Relaxed structures: Im-3m W(100) on R-3m AgScO2(01-12)

2 cells of W(100) on 1 of AgScO2(01-12), with [001] along [2-1-10]; the film is strained by +2.3% and +1.3% in the plane and −1.2% along its normal. The learned potential PET-MAD placed the film on the substrate, for up to three pairs of terminations. DFT then relaxed up to 6 Å on each side of the interface, with the rest of the substrate held and the rest of the film rigid, and the same atoms of each slab alone.

The interface (Ag7O14Sc7W16), relaxed in r2SCAN+rVV10:
44
Lattice="3.1994 0 0 0 6.4604 0 0 0 43.2" pbc="T T F"
O 3.198 3.623 7.16
Ag 3.199 1.649 7.739
Sc 1.601 4.682 7.749
O 0 6.079 8.185
O 1.6 4.469 9.763
Ag 1.601 2.486 10.345
Sc 0 5.757 10.269
O 1.601 0.5 10.88
O 0 5.272 12.339
Sc 1.6 0.061 12.93
Ag 0 3.292 12.93
O 0 1.311 13.521
O 1.6 6.064 14.994
Sc 0 0.854 15.585
Ag 1.6 4.084 15.585
O 1.6 2.103 16.176
O 0 0.396 17.649
Sc 1.6 1.646 18.24
Ag 0 4.876 18.24
O 0 2.896 18.831
O 1.6 1.251 20.332
Ag 1.6 5.712 20.71
Sc 0.001 2.504 20.887
O 1.6 3.747 21.276
O 0.001 2.385 23.098
O 0.001 5.173 23.344
Sc 1.601 3.795 23.361
Ag 1.601 0.538 23.717
W 0.001 2.214 25.307
W 0.001 5.344 25.368
W 1.601 0.57 26.755
W 1.601 3.778 26.794
W 0.002 2.166 28.38
W 0.002 5.401 28.383
W 1.601 0.557 29.904
W 1.601 3.786 29.921
W 0.002 2.173 31.497
W 0.002 5.404 31.497
W 1.602 0.559 33.014
W 1.602 3.789 33.014
W 0.004 2.174 34.657
W 0.004 5.404 34.657
W 1.608 0.558 36.005
W 1.608 3.789 36.005

The strained slab of Im-3m W(100) alone (W16), relaxed in r2SCAN+rVV10:
16
Lattice="3.1994 0 0 0 6.4604 0 0 0 24" pbc="T T F"
W 0.011 2.29 6.733
W 0.011 5.52 6.733
W 1.61 0.675 8.079
W 1.61 3.905 8.079
W 0.011 2.29 9.685
W 0.011 5.52 9.685
W 1.61 0.675 11.211
W 1.61 3.905 11.211
W 0.01 2.29 12.793
W 0.01 5.52 12.793
W 1.61 0.675 14.31
W 1.61 3.906 14.31
W 0.013 2.291 15.953
W 0.013 5.521 15.953
W 1.616 0.675 17.302
W 1.616 3.905 17.302
